Relaxed structures: In0.25Ga0.75P/GaAs on GaAs0.5625P0.4375(001)

Each layer is strained to the substrate's lattice, and an alloy is one quasirandom cell.

A superlattice of the two layers (As24Ga41In7P24), relaxed in r2SCAN:
96
Lattice="7.8588 0 0 0 7.8588 0 0 0 33.8066" pbc="T T T"
Ga 3.979 0.004 0.679
In 7.813 0.003 0.664
Ga 3.965 3.924 0.671
Ga 7.813 3.924 0.66
P 1.956 3.925 1.908
P 2.061 0.002 1.994
P 5.89 3.918 2.091
P 5.804 0.009 2.178
In 1.974 1.986 3.494
Ga 5.872 1.98 3.511
In 1.974 5.871 3.486
Ga 5.873 5.876 3.465
P 7.762 1.964 4.933
P 4.037 5.88 4.916
P 7.742 5.892 4.892
P 4.016 1.975 4.957
Ga 3.975 3.946 6.248
Ga 7.801 3.948 6.244
Ga 7.803 7.838 6.246
Ga 3.978 7.837 6.251
P 1.97 4.017 7.493
P 1.962 7.764 7.515
P 5.876 3.929 7.627
P 5.891 7.858 7.65
Ga 1.982 5.875 8.939
In 1.984 1.974 8.961
Ga 5.876 1.98 8.964
Ga 5.881 5.878 8.957
P 7.849 5.806 10.247
P 7.749 2.057 10.341
P 3.947 5.895 10.327
P 4.041 1.961 10.421
Ga 3.978 3.95 11.707
Ga 7.801 3.955 11.703
Ga 3.993 7.836 11.72
In 7.804 7.835 11.726
P 1.959 3.935 12.932
P 2.071 7.857 13.03
P 5.888 3.956 13.146
P 5.798 7.84 13.245
In 1.982 1.994 14.515
Ga 5.869 1.99 14.524
In 1.982 5.868 14.525
Ga 5.868 5.875 14.563
P 7.76 1.97 15.939
P 4.023 1.991 15.984
P 4.016 5.873 16.003
P 7.766 5.892 15.957
Ga 3.967 0.007 17.286
Ga 7.817 0.006 17.272
Ga 3.968 3.927 17.33
Ga 7.817 3.927 17.281
As 1.959 0.006 18.671
As 1.952 3.927 18.688
As 5.896 0.004 18.754
As 5.906 3.929 18.773
Ga 1.96 1.962 20.123
Ga 1.96 5.9 20.116
Ga 5.899 1.962 20.179
Ga 5.899 5.9 20.175
As 0.015 1.964 21.582
As 3.916 1.965 21.575
As 0.015 5.898 21.578
As 3.915 5.896 21.571
Ga 0.011 0 23.005
Ga 3.923 0 23.003
Ga 0.01 3.931 23.005
Ga 3.923 3.931 23.004
As 1.965 0 24.434
As 5.898 0 24.422
As 1.966 3.93 24.439
As 5.897 3.93 24.428
Ga 1.964 1.961 25.859
Ga 5.901 1.961 25.856
Ga 1.964 5.898 25.859
Ga 5.901 5.899 25.856
As 0.006 1.962 27.294
As 3.93 1.954 27.275
As 0.006 5.897 27.293
As 3.93 5.905 27.274
Ga 0.011 -0.001 28.73
Ga 3.925 -0.001 28.721
Ga 0.012 3.93 28.72
Ga 3.925 3.93 28.674
As 1.994 3.931 30.136
As 5.873 3.93 30.1
As 5.893 7.858 30.142
As 1.972 7.857 30.177
Ga 5.874 1.984 31.54
Ga 5.874 5.874 31.544
Ga 1.993 1.983 31.591
Ga 1.993 5.875 31.598
As 7.838 2.055 32.936
As 7.836 5.802 32.945
As 3.961 1.964 33.034
As 3.963 5.894 33.043
